Relaxed surfaces of Ca2SnS4 (Pnma)

Miller indices refer to the conventional cell with roughly a = 14.0 Å, b = 8.2 Å, c = 6.6 Å. A slab's termination, or an adsorbate's site, needn't be the most stable one. Unless it was free, the lattice is the bulk crystal's, which may come from another functional.

A (221) slab (32 Ca, 64 S and 16 Sn atoms), relaxed in r2SCAN+rVV10 with the first 39 atoms held:
112
Lattice="15.4167 0 0 -4.3134 15.4939 0 0 0 28.3814" pbc="T T F"
Sn 8.934 0.262 11.981
Ca 2.265 12.883 12.188
Ca 5.552 1.546 12.293
Ca 13.26 1.546 12.293
Ca 4.524 5.702 12.399
Sn 2.169 2.829 12.606
Sn 12.653 7.499 13.003
S 8.077 1.985 13.438
S -0.852 6.099 13.43
S 4.683 13.842 13.439
S -1.907 9.699 13.505
S 6.009 10.1 13.56
S 0.162 2.271 13.725
Ca 9.457 4.392 13.679
S 7.039 5.968 13.693
S -2.842 13.711 13.702
Ca 0.619 8.52 13.841
Ca 8.327 8.52 13.841
S 4.081 3.329 13.981
S 9.616 11.071 13.99
Ca 7.198 12.647 14.004
S 1.076 14.768 13.957
S 10.646 6.939 14.122
S 11.972 3.198 14.243
S 3.145 7.34 14.178
S 8.577 15.054 14.244
S 2.09 10.94 14.252
Sn 4.002 9.541 14.68
Sn -0.931 14.21 15.077
Ca 12.131 11.338 15.284
Ca 0 0 15.389
Ca 7.708 0 15.389
Ca -1.027 4.156 15.495
Sn 12.034 1.284 15.701
Sn 7.102 5.953 16.099
S 2.526 0.44 16.534
S 9.013 4.554 16.526
S -0.868 12.296 16.535
S 7.958 8.153 16.6
S 12.803 1.021 7.577
S 1.039 2.84 7.774
S 8.473 2.649 7.877
S 7.693 6.542 8.563
Sn 14.622 1.903 8.875
Ca 10.917 2.632 9.022
Ca 3.256 3.184 9.283
Sn 7.757 4.312 9.346
Ca 8.372 14.496 9.418
Ca 9.964 6.905 9.904
S 13.401 3.535 10.237
S 11.491 11.741 10.246
S 4.698 7.626 10.306
S 3.655 11.208 10.32
S 14.919 0.071 10.499
S 5.664 3.829 10.531
S 12.646 7.549 10.576
Sn 2.884 9.046 10.605
S 2.744 15.248 10.649
Ca -0.5 5.736 10.729
Ca 6.165 10.022 10.766
Ca -1.565 10.304 10.82
S 11.03 0.624 10.886
S 9.738 4.428 10.901
S 0.649 8.416 10.872
S -0.186 12.492 10.963
Ca -2.346 14.035 11.025
S 3.026 1.151 11.095
S 8.705 8.963 11.099
S 7.653 12.42 11.099
S 2.067 4.806 11.212
Sn 9.657 11.135 11.582
S 1.453 4.456 16.746
S 0.459 8.704 16.702
S 10.018 0.834 16.817
Ca 3.901 2.859 16.819
Ca 10.537 6.827 16.93
S 7.061 12.348 16.92
S 13.995 1.776 17.01
Ca 2.702 6.973 17.05
Ca 1.711 11.277 17.003
S 11.88 9.297 17.078
S 4.072 9.553 17.095
S 5.083 5.418 17.202
S 13.111 5.834 17.312
S 6.36 1.54 17.365
S 11.101 13.209 17.351
S 3.296 13.463 17.357
Sn -1.552 8.063 17.795
Ca 6.667 9.868 18.242
Sn 8.956 12.812 18.376
Ca -1.793 14.065 18.459
Ca 5.685 14.257 18.598
Ca 8.824 2.609 18.746
Sn 2.21 15.111 18.855
Sn 1.473 4.36 19.195
Ca 13.172 1.739 19.606
S 3.343 2.911 19.575
Ca 11.271 9.606 19.683
S 8.877 10.818 19.711
S 11.164 3.357 19.827
S 2.314 6.548 19.752
S 10.295 7.062 19.838
S 8.182 14.552 19.797
S 0.421 13.998 19.901
Ca 4.746 5.276 19.979
Ca 12.759 5.434 20.044
Sn 8.049 6.447 20.1
S 8.359 0.248 20.233
S 6.215 7.861 20.221
S -1.755 8.257 20.159
S -0.483 3.742 20.396
S 7.344 4.297 20.539

A (011) slab (24 Ca, 48 S and 12 Sn atoms), relaxed in r2SCAN+rVV10 with the first 34 atoms held:
84
Lattice="10.4543 0 0 0 13.8624 0 0 0 30.5998" pbc="T T F"
S 9.996 8.22 12.613
S 4.769 12.574 12.613
Ca 7.274 0 12.749
Ca 2.047 6.931 12.749
S 9.778 1.289 12.884
S 4.551 5.642 12.884
Ca 3.675 3.166 13.977
Ca 8.902 3.766 13.977
S 6.391 2.349 14.125
S 1.164 4.582 14.125
S 6.379 9.28 14.14
S 1.152 11.513 14.14
Sn 8.516 8.219 14.458
Sn 3.289 12.574 14.458
S 2.657 0.905 15.245
S 7.885 6.026 15.245
Ca 0 0 15.3
Ca 5.227 6.931 15.3
S 2.57 7.836 15.355
S 7.797 12.958 15.355
Sn 7.165 1.288 16.142
Sn 1.938 5.643 16.142
S 9.302 2.349 16.46
S 4.075 4.582 16.46
S 9.29 9.28 16.475
S 4.063 11.513 16.475
Ca 1.553 10.097 16.623
Ca 6.78 10.697 16.623
S 5.903 8.22 17.715
S 0.676 12.574 17.715
Ca 3.18 0 17.851
Ca 8.408 6.931 17.851
S 5.685 1.289 17.987
S 0.458 5.642 17.987
S 2.978 7.522 7.248
S 8.422 0.163 7.649
Ca 4.844 8.919 8.456
S 5.333 4.336 8.958
S 10.139 9.221 9.04
S 5.332 11.521 8.997
Ca 7.826 2.618 9.054
S 0.149 2.741 9.144
Sn 1.723 8.047 9.149
Ca 2.625 3.926 9.347
Sn 7.336 12.903 9.334
S 1.203 12.976 10.041
S 1.197 5.973 10.303
S 6.511 7.786 10.254
Ca 3.835 13.551 10.262
S 6.251 0.96 10.436
Ca 9.12 7.011 10.353
Sn 0.729 1.269 10.932
Sn 5.956 5.493 10.941
S 3.022 9.218 10.893
S 8.14 4.56 11.292
S 8.186 11.653 11.259
S 2.963 2.129 11.405
Ca 0.423 10.715 11.383
Ca 5.786 10.187 11.6
Ca 9.896 3.255 19
Ca 4.804 3.784 19.217
S 2.264 9.06 19.195
S 7.495 4.722 19.341
S 7.541 11.491 19.308
S 2.206 2.287 19.707
Sn 4.498 8.2 19.668
Sn 9.725 12.425 19.659
Ca 6.562 0.08 20.247
S 9.431 7.891 20.164
S 9.171 0.855 20.345
Ca 1.392 6.62 20.338
S 4.03 12.904 20.297
S 4.024 6.045 20.559
Sn 8.346 5.972 21.266
Ca 2.602 10.857 21.253
Sn 3.504 1.116 21.451
Ca 7.855 9.55 21.546
S 5.078 9.673 21.456
S 5.542 2.29 21.56
S 10.349 4.59 21.603
S 10.349 11.268 21.642
Ca 0.383 1.988 22.144
S 7.259 7.094 22.951
S 2.25 0.591 23.352

A (011) slab (32 Ca, 64 S and 16 Sn atoms), relaxed in r2SCAN+rVV10 with the first 34 atoms held:
112
Lattice="10.4543 0 0 0 13.8624 0 0 0 35.7026" pbc="T T F"
S 2.657 0.905 15.245
S 7.885 6.026 15.245
Ca 0 0 15.3
Ca 5.227 6.931 15.3
S 2.57 7.836 15.355
S 7.797 12.958 15.355
Sn 7.165 1.288 16.142
Sn 1.938 5.643 16.142
S 9.302 2.349 16.46
S 4.075 4.582 16.46
S 9.29 9.28 16.475
S 4.063 11.513 16.475
Ca 1.553 10.097 16.623
Ca 6.78 10.697 16.623
S 5.903 8.22 17.715
S 0.676 12.574 17.715
Ca 3.18 0 17.851
Ca 8.408 6.931 17.851
S 5.685 1.289 17.987
S 0.458 5.642 17.987
Ca 10.035 3.166 19.08
Ca 4.808 3.766 19.08
S 2.298 2.349 19.227
S 7.525 4.582 19.227
S 2.286 9.28 19.243
S 7.513 11.513 19.243
Sn 4.423 8.219 19.561
Sn 9.65 12.574 19.561
S 9.018 0.905 20.348
S 3.791 6.026 20.348
Ca 6.361 0 20.403
Ca 1.134 6.931 20.403
S 8.931 7.836 20.457
S 3.703 12.958 20.457
S 2.979 7.513 7.257
S 8.472 0.174 7.716
Ca 4.831 8.964 8.434
S 5.365 4.323 8.893
S 10.138 9.253 9.035
S 5.354 11.539 9.029
Ca 7.849 2.625 9.069
S 0.182 2.791 9.091
Sn 1.714 8.065 9.142
Ca 2.654 3.973 9.369
Sn 7.345 12.929 9.383
S 1.236 12.999 9.966
S 6.518 7.801 10.195
S 1.187 6.01 10.325
Ca 9.136 7.089 10.426
Ca 3.861 13.528 10.351
S 6.248 0.984 10.474
Sn 0.734 1.285 10.854
Sn 5.978 5.5 10.862
S 3.026 9.264 10.865
S 8.163 4.599 11.271
Ca 0.424 10.788 11.34
S 8.189 11.683 11.309
S 2.959 2.13 11.394
Ca 5.826 10.162 11.604
Ca 2.097 7.07 12.7
S 10.027 8.367 12.666
S 4.769 12.468 12.703
Ca 7.239 0.027 12.805
S 9.766 1.291 12.793
S 4.521 5.624 12.753
Ca 3.649 3.17 13.943
Ca 8.919 3.752 13.925
S 1.169 4.657 14.087
S 1.127 11.487 14.101
S 6.381 2.388 14.16
S 6.383 9.266 14.163
Sn 8.529 8.218 14.483
Sn 3.235 12.554 14.484
Sn 3.059 1.287 21.22
Sn 8.353 5.623 21.218
S 5.205 2.335 21.54
S 5.207 9.32 21.543
S 0.007 4.556 21.602
S 10.419 11.588 21.616
Ca 7.939 10.101 21.76
Ca 2.669 10.683 21.778
Ca 4.349 6.958 22.898
S 1.822 8.222 22.91
S 7.067 12.555 22.949
Ca 9.491 0.139 23.002
S 1.561 1.436 23.037
S 6.819 5.536 23
Ca 5.762 3.231 24.098
S 8.629 9.061 24.309
Ca 0.71 3.857 24.363
S 3.399 4.752 24.394
S 3.425 11.53 24.432
S 8.562 2.333 24.837
Sn 0.4 8.216 24.848
Sn 5.61 12.432 24.841
S 5.34 7.915 25.229
Ca 2.452 0.158 25.276
Ca 7.727 6.597 25.352
S 10.401 12.941 25.377
S 5.07 0.87 25.508
S 10.352 6.068 25.736
Sn 4.243 5.998 26.32
Ca 8.934 10.904 26.334
Sn 9.874 1.134 26.561
Ca 3.739 9.556 26.634
S 0.952 9.722 26.612
S 1.451 2.321 26.668
S 6.234 4.608 26.673
S 6.223 11.254 26.809
Ca 6.757 2.033 27.269
S 3.116 7.105 27.987
S 8.609 0.582 28.445

A (421) slab (40 Ca, 80 S and 20 Sn atoms), relaxed in r2SCAN+rVV10 with the first 70 atoms held:
140
Lattice="15.4167 0 0 6.7899 19.5892 0 0 0 29.151" pbc="T T F"
S 5.319 10.938 11.846
S 9.616 1.136 11.854
Ca 10.695 12.042 11.896
Sn 10.791 19.055 12.024
S 2.09 0.929 12.061
Ca 8.947 7.335 12.13
Ca 16.655 7.335 12.13
S 13.21 10.731 12.054
S 4.683 3.939 12.207
S 15.803 13.74 12.2
Sn 13.892 15.203 12.237
Ca 7.198 2.627 12.365
S 12.574 3.731 12.415
S 8.277 13.533 12.407
Sn 13.272 8.454 12.833
S 16.493 4.654 12.991
S 11.884 14.318 13.122
Ca 12.131 0.98 13.165
S 19.8 14.681 13.301
S 8.577 4.834 13.354
S 3.764 7.39 13.356
Ca 9.566 15.907 13.355
Ca 17.274 15.907 13.355
S 14.748 17.132 13.408
Ca 15.628 11.244 13.544
S 7.247 17.495 13.588
S 11.265 7.57 13.718
Sn 14.486 3.77 13.877
S 15.184 8.493 14.295
Ca 5.143 9.597 14.345
S 10.854 18.28 14.302
S 7.658 8.286 14.503
Sn 20.656 16.611 14.473
S 18.745 18.073 14.51
Ca 3.395 4.89 14.579
Ca 11.103 4.89 14.579
S 10.251 11.296 14.648
S 14.548 1.494 14.656
Sn 8.34 12.758 14.685
Ca 1.646 0.182 14.814
S 7.023 1.286 14.863
S 18.143 11.088 14.856
Sn 7.721 6.009 15.281
S 10.942 2.209 15.44
S 6.333 11.874 15.57
Ca 13.369 18.124 15.614
S 3.026 2.39 15.803
S 13.629 4.945 15.804
S 14.248 12.237 15.75
Ca 11.722 13.462 15.803
Ca 19.431 13.462 15.803
S 9.197 14.687 15.857
Ca 10.076 8.799 15.993
S 17.112 15.05 16.037
S 5.713 5.125 16.167
Sn 8.934 1.326 16.326
S 9.632 6.048 16.744
Ca 15.009 7.152 16.793
S 20.719 15.835 16.751
Sn 15.105 14.166 16.922
Ca 5.552 2.445 17.028
Ca 13.26 2.445 17.028
S 2.107 5.841 16.951
S 13.193 15.628 16.959
S 4.7 8.851 17.097
Sn 18.205 10.313 17.134
S 15.786 18.638 17.104
S 12.591 8.643 17.305
Ca 18.301 17.327 17.262
S 8.261 18.431 17.312
S 8.422 8.429 7.606
S 19.391 18.606 7.555
S 12.14 9.991 8.205
S 8.666 -0.001 8.341
S 11.298 3.09 8.523
S 4.225 9.554 8.462
Ca 6.352 1.184 8.636
Ca 13.472 1.378 8.635
Ca 8.36 5.897 8.635
Sn 10.299 8.821 9.048
S 15.142 3.379 9.202
S 7.586 3.364 9.537
Sn 9.574 1.874 9.553
Ca 6.65 9.524 9.609
S 18.751 13.176 9.637
Ca 16.482 14.637 9.735
Sn 19.641 17.663 9.67
Ca 14.33 9.721 9.752
S 2.673 6.11 9.948
S 13.942 15.878 9.941
S 6.07 16.15 9.887
Ca 13.026 4.869 9.969
S 10.604 6.553 9.968
Sn 18.865 10.842 10.239
S 6.662 6.943 10.551
Ca 1.939 3.504 10.707
S 17.585 16.886 10.72
S 9.99 17.168 10.819
S 14.138 7.271 10.893
S 9.182 9.939 10.917
Ca 15.171 18.287 10.853
Ca 7.431 18.276 10.99
S 20.404 19.583 11.009
S 6.032 0.354 11.128
S 16.734 10.082 11.135
Ca 5.624 13.702 11.13
Sn 4.54 6.185 11.389
Sn 2.203 3.57 17.78
Ca 7.913 15.753 17.983
S 12.295 19.278 18.026
S 16.376 9.266 18.133
Ca 4.326 6.356 18.224
Ca 6.099 11.031 18.184
S 8.066 2.555 18.264
S 8.634 9.698 18.321
S 19.09 12.228 18.295
S 19.944 19.32 18.277
Ca 14.081 10.854 18.437
S 11.601 12.494 18.461
S 15.523 2.896 18.663
Sn 9.399 11.842 18.748
Sn 10.145 18.515 18.898
S 11.571 2.947 19.07
Ca 9.676 4.755 19.109
S 4.145 3.75 19.166
S 15.044 13.515 19.219
S 7.599 13.188 19.322
Ca 7.928 0.071 19.415
S 14.72 6.407 19.452
Ca 12.599 14.838 19.454
S 10.235 16.163 19.473
Ca 0.171 0.364 19.641
Sn 12.794 7.845 19.662
Sn 12.004 0.79 20.148
Ca 13.49 4.269 20.515
S 11.285 6.212 20.65
S 2.65 0.233 20.685
S 13.071 9.863 20.795
S 16.917 19.18 20.888
S 13.775 1.501 21.555

A (421) slab (40 Ca, 80 S and 20 Sn atoms), relaxed in r2SCAN+rVV10 with the first 58 atoms held:
140
Lattice="15.4167 0 0 6.7899 19.5892 0 0 0 28.7229" pbc="T T F"
Sn 12.034 1.119 11.886
S 6.628 16.909 12.045
S 10.646 6.984 12.175
Ca 17.682 13.235 12.219
S 2.526 0.055 12.409
S 3.145 7.347 12.355
Ca 8.327 8.572 12.408
Ca 16.036 8.572 12.408
S 14.129 17.089 12.407
S 13.51 9.797 12.462
Ca 14.389 3.91 12.598
S 6.009 10.16 12.641
S 10.027 0.236 12.772
Sn 20.037 16.025 12.93
S 13.946 1.158 13.348
Ca 3.905 2.263 13.398
S 9.616 10.946 13.356
Sn 4.002 9.276 13.526
S 6.42 0.951 13.556
S 17.507 10.739 13.563
Ca 8.947 17.144 13.632
Ca 16.655 17.144 13.632
S 9.013 3.961 13.702
Sn 7.102 5.424 13.739
S 20.1 13.748 13.709
S 1.488 3.754 13.909
Ca 7.198 12.437 13.867
S 12.574 13.541 13.917
Sn 13.272 18.264 14.335
S 16.493 14.464 14.493
S 5.094 4.539 14.624
Ca 12.131 10.79 14.667
S 13.01 4.902 14.803
Ca 2.776 6.127 14.857
Ca 10.484 6.127 14.857
S 7.958 7.353 14.91
S 8.577 14.644 14.856
S 19.181 17.2 14.858
Ca 8.838 1.465 15.046
S 15.874 7.716 15.09
S 11.265 17.38 15.22
Sn 14.486 13.58 15.379
S 4.064 8.501 15.804
S 15.184 18.303 15.797
Ca 20.56 19.407 15.847
Sn 13.867 6.831 15.975
S 11.955 8.294 16.012
S 7.658 18.096 16.005
Ca 11.103 14.7 16.081
Ca 18.812 14.7 16.081
S 3.461 1.516 16.15
Sn 1.55 2.979 16.187
S 14.548 11.303 16.158
Ca 17.063 9.992 16.316
S 11.353 1.309 16.358
S 7.023 11.096 16.365
Sn 7.721 15.819 16.783
S 10.942 12.019 16.942
S 3.139 2.22 7.465
S 2.193 5.859 8.61
Ca 5.461 2.126 8.943
Ca 15.224 7.044 8.941
S 4.8 8.769 8.896
Ca 13.208 2.37 8.995
S 12.849 8.491 8.98
S 8.373 18.204 9.085
Sn 2.283 3.518 9.182
S 16.188 9.492 9.639
Sn 18.437 10.113 9.558
S 12.314 19.087 9.552
S 8.025 2.414 9.708
S 8.756 9.744 9.883
S 19.191 12.256 9.901
S 19.627 19.559 9.927
Ca 6.303 10.956 10.011
S 11.503 12.707 10.037
S 15.568 2.793 10.15
Ca 13.816 11.177 10.074
Ca 4.446 6.282 10.24
Ca 8.17 15.672 10.158
Sn 10.277 18.408 10.527
S 4.059 3.597 10.869
S 15.25 13.193 10.892
Ca 9.221 4.391 11.002
Sn 9.645 11.651 11.035
S 7.674 13.125 11.034
S 11.931 3.448 11.099
Ca 6.841 19.555 11.08
Ca 7.689 0.147 11.184
Sn 12.642 7.889 11.281
S 7.016 6.187 11.442
S 10.489 16.166 11.446
S 14.58 6.391 11.462
Ca 13.082 14.651 11.472
S 18.168 15.984 11.488
S 14.949 2.145 17.079
Ca 6.668 8.501 17.112
Ca 5.009 3.537 17.217
S 7.535 2.41 17.311
Ca 12.592 3.637 17.346
S 18.452 12.148 17.341
S 13.626 14.801 17.293
S 2.482 4.861 17.407
S 10.274 5.222 17.534
Ca 10.265 18.469 17.633
S 5.681 14.935 17.665
Sn 8.874 11.246 17.963
S 6.311 5.876 18.095
S 9.595 15.822 18.234
S 13.838 6.132 18.307
S 17.212 15.593 18.278
Ca 14.779 17.211 18.273
Sn 8.225 4.414 18.432
Ca 13.385 12.373 18.427
Ca 11.306 7.519 18.51
S 9.06 8.878 18.536
Sn 11.363 0.583 18.69
Ca 5.568 12.297 18.713
S 20.095 18.682 18.672
S 16.725 8.669 18.805
S 12.62 18.648 18.952
Sn 17.382 13.315 19.207
Ca 16.408 5.921 19.434
S 5.497 9.459 19.627
Ca 19.528 16.098 19.572
Ca 14.726 1.256 19.691
Sn 3.432 8.469 19.709
S 16.293 19.164 19.721
S 1.879 0.073 19.773
Ca 7.199 1.126 19.751
S 12.266 2.485 19.846
S 8.083 12.414 19.8
Sn 2.6 2.233 20.116
S 4.84 2.903 20.108
S 15.451 12.372 20.139
S 8.082 3.902 20.745
Ca 5.781 5.46 20.696
S 19.28 13.59 20.655
S 16.18 3.487 20.827
S 3.264 6.528 21.045

A (311) slab (32 Ca, 64 S and 16 Sn atoms), relaxed in r2SCAN+rVV10 with the first 56 atoms held:
112
Lattice="10.4543 0 0 1.826 20.652 0 0 0 30.172" pbc="T T F"
S 2.657 0.648 12.203
S 2.502 17.997 12.235
S 8.169 5.998 12.319
S 3.636 11.292 12.433
S 7.023 12.923 12.387
S 6.391 2.448 12.522
S 9.339 16.153 12.474
S 1.524 7.868 12.574
Sn 6.031 6.946 12.892
Ca 3.675 3.105 13.028
Sn 7.165 0.24 13.089
Ca 9.739 13.362 13.091
Ca 9.321 8.435 13.282
Ca 5.006 18.761 13.282
Ca 8.902 3.508 13.472
Ca 4.512 13.764 13.536
Sn 11.476 16.629 13.474
Sn 2.155 9.924 13.671
S 6.663 9.002 13.989
S 1.795 14.422 14.042
S 9.302 0.717 14.089
S 4.551 5.578 14.13
S 1.164 3.947 14.177
S 10.473 10.871 14.244
S 7.511 19.525 14.328
S 5.529 16.222 14.36
Ca 2.047 6.544 14.994
Ca 8.187 16.87 14.994
S 10.844 17.518 15.628
S 4.075 2.216 15.744
S 8.863 14.214 15.66
S 2.929 9.141 15.812
S 9.996 7.509 15.858
S 5.245 12.37 15.899
S 4.124 19.318 15.947
S 7.885 4.086 15.999
Sn 1.938 3.164 16.317
Ca 5.646 9.579 16.516
Sn 4.898 17.11 16.514
Ca 11.861 19.975 16.453
Ca 5.227 4.652 16.707
Ca 11.367 14.979 16.707
Sn 7.383 12.847 16.899
Ca 6.634 20.378 16.898
Ca 10.873 9.982 16.961
Sn 8.516 6.141 17.096
S 2.57 5.219 17.414
S 8.156 10.639 17.467
S 7.035 17.587 17.514
S 7.525 0.164 17.602
S 0.458 1.796 17.555
S 6.379 7.089 17.669
S 1.436 12.439 17.785
S 3.418 15.743 17.753
Ca 8.408 2.761 18.419
Ca 4.093 13.087 18.419
S 1.502 2.947 7.529
Ca 4.064 3.404 8.32
S 6.564 4.291 8.559
S 4.936 0.842 8.708
S 1.971 9.719 8.97
S 7.63 15.258 8.965
S 5.633 11.722 9.109
S 3.057 19.729 9.064
S 10.529 6.277 9.267
Sn 0.82 4.009 9.481
Ca 7.778 6.365 9.611
Ca 7.227 2.071 9.861
Ca 3.039 12.206 9.893
Ca 3.722 17.193 9.909
Sn 10.5 10.437 10.05
Sn 5.123 20.454 10.018
Ca 2.548 7.144 10.148
Sn 6.33 13.754 10.185
Ca 8.483 17.49 10.285
S 10.729 12.708 10.474
S 8.61 9.205 10.584
S 2.964 4.456 10.652
S 5.306 7.737 10.725
S 4.083 14.629 10.79
S 5.996 18.27 10.761
S 9.769 2.717 10.877
S 9.616 19.994 10.905
Ca 0.007 0.061 11.474
Ca 6.154 10.376 11.492
S 6.768 13.749 19.056
S 1.875 19.094 19.174
S 5.808 3.62 19.253
S 9.229 5.47 19.318
S 1.201 8.495 19.33
S 4.987 10.385 19.269
S 3.715 0.292 19.399
S 10.448 15.529 19.391
Sn 10.182 20.064 19.778
Ca 1.608 5.654 19.904
Sn 3.419 8.774 19.878
Ca 7.632 16.37 19.921
Sn 11.276 13.349 20.004
Ca 1.097 0.905 20.069
Ca 7.669 11.42 20.066
Ca 6.561 5.964 20.171
Ca 2.839 16.583 20.318
Sn 4.332 2.264 20.689
S 8.971 1.477 20.817
S 2.987 13.804 20.894
S 2.183 3.297 21.034
S 4.069 6.877 21.06
S 5.34 17.187 21.123
S 8.956 18.535 21.085
S 9.952 11.845 21.254
Ca 6.5 19.544 21.596
S 5.239 1.411 22.638

A (101) slab (16 Ca, 32 S and 8 Sn atoms), relaxed in r2SCAN+rVV10 with the first 22 atoms held:
56
Lattice="8.1547 0 0 0 15.3284 0 0 0 26.8521" pbc="T T F"
S 6.116 7.574 11.497
Sn 6.116 9.988 11.52
S 2.039 7.122 11.555
Ca 2.039 4.284 11.765
Ca 2.039 11.897 11.873
S 2.039 1.546 12.27
S 6.116 1.789 12.655
S 4.25 10.482 12.958
S 7.982 10.482 12.958
Ca 0 0 13.426
Ca 4.077 0 13.426
Ca 0 7.664 13.426
Ca 4.077 7.664 13.426
S 0.173 4.846 13.894
S 3.905 4.846 13.894
S 2.039 13.539 14.198
S 6.116 13.782 14.582
Ca 6.116 3.431 14.979
Ca 6.116 11.044 15.088
Sn 2.039 5.341 15.332
S 6.116 8.206 15.298
S 2.039 7.755 15.355
S 3.744 6.935 8.018
Ca 3.59 2.529 8.132
S 7.952 7.791 8.128
S 1.752 0.653 8.173
Ca 5.051 9.262 8.239
S 5.84 1.1 8.596
Ca 6.244 6.01 9.288
Sn 1.912 8.025 9.284
S 2.769 10.261 9.407
S 6.489 11.151 9.468
Ca 6.106 13.876 9.567
S 8.108 4.022 9.853
S 4.374 4.104 10.125
Sn 1.995 0.007 10.398
Sn 6.284 2.616 10.429
S 3.839 13.873 10.999
S 0.185 13.877 11.061
S 4.262 1.451 15.791
S 7.916 1.456 15.854
Sn 2.206 12.712 16.423
Sn 6.073 15.322 16.454
S 0.297 11.224 16.727
S 4.031 11.306 16.999
Ca 2.029 1.452 17.286
S 2.412 4.177 17.385
S 6.846 5.067 17.445
Sn 5.989 7.303 17.568
Ca 2.167 9.319 17.564
S 1.763 14.229 18.256
Ca 0.974 6.066 18.613
S 3.874 7.538 18.724
Ca 7.667 12.8 18.72
S 5.829 14.675 18.679
S 7.822 8.394 18.834

A (211) slab (24 Ca, 48 S and 12 Sn atoms), relaxed in r2SCAN+rVV10 with the first 34 atoms held:
84
Lattice="10.4543 0 0 -2.2674 17.2139 0 0 0 28.5056" pbc="T T F"
S 8.645 9.001 11.838
Sn 0.804 3.563 11.88
S 5.258 7.412 12.208
S -1.115 16.01 12.22
Ca 7.274 1.513 12.493
Ca 6.14 10.12 12.493
S 2.941 4.229 12.765
S 7.023 12.827 12.777
S 3.636 11.238 13.147
Sn 1.022 16.676 13.105
S 9.778 2.47 13.366
Ca -0.715 13.397 13.38
Ca 4.512 13.88 13.736
S 1.524 7.911 13.967
S 8.169 6.027 14.089
S 1.795 14.625 14.101
S 5.529 16.453 14.055
Ca 0 0 14.547
Sn 6.031 7.07 14.462
Ca -1.134 8.607 14.547
Sn 2.155 10.144 14.633
S 2.657 0.761 15.04
S 6.391 2.588 14.994
S 0.018 11.186 15.006
S 6.663 9.303 15.128
Ca 3.675 3.333 15.359
Ca 8.902 3.817 15.715
S -1.592 14.744 15.728
S 4.551 5.976 15.947
Sn 7.165 0.538 15.989
S 1.164 4.387 16.317
S 5.245 12.985 16.33
Ca 2.047 7.094 16.602
Ca 0.913 15.701 16.602
S 8.76 3.859 7.496
S 5.358 1.664 8.118
Ca 0.754 4.563 8.556
Sn 7.386 2.659 8.92
S 7.594 14.408 8.937
S 3.164 5.461 9.085
Ca 3.741 16.582 9.492
S 5.643 10.965 9.846
Ca -2.018 16.83 9.819
S 1.333 2.195 9.934
S 1.851 9.092 9.923
S 8.277 0.643 10.069
Ca 4.015 3.187 10.186
Ca 3.065 11.645 10.463
Sn 6.321 13.182 10.461
S 0.312 12.383 10.941
S 4.093 14.208 10.866
S 6.65 3.788 10.959
S -0.065 5.633 11
Sn 0.052 10.083 10.967
Ca 7.723 6.23 11.373
Ca 2.603 6.698 11.382
S 4.682 0.6 11.569
S 9.312 1.2 16.828
S 2.909 9.871 16.916
S -0.503 8.192 17.282
Sn 7.421 13.631 17.277
Ca 5.726 10.3 17.418
S 3.394 16.658 17.464
Ca 0.272 10.804 17.711
S 7.825 4.908 18.035
S 4.137 3.037 18.188
S 8.13 11.542 18.151
S 1.583 13.357 18.301
Sn 1.97 4.092 18.593
Ca 5.212 5.666 18.578
Ca 4.303 14.364 18.627
Sn 8.45 7.138 18.887
S 6.28 8.169 19.025
S 2.605 6.288 19.24
S 6.861 14.96 19.191
S 0.022 16.868 19.183
Ca 9.733 0.458 19.433
Ca 5.11 0.966 19.754
Sn 1.149 14.989 19.979
S 0.735 2.764 20.113
Ca 8.789 3.999 20.448
S 7.55 1.582 20.534
S 9.319 6.623 20.985
S 3.121 15.544 21.063
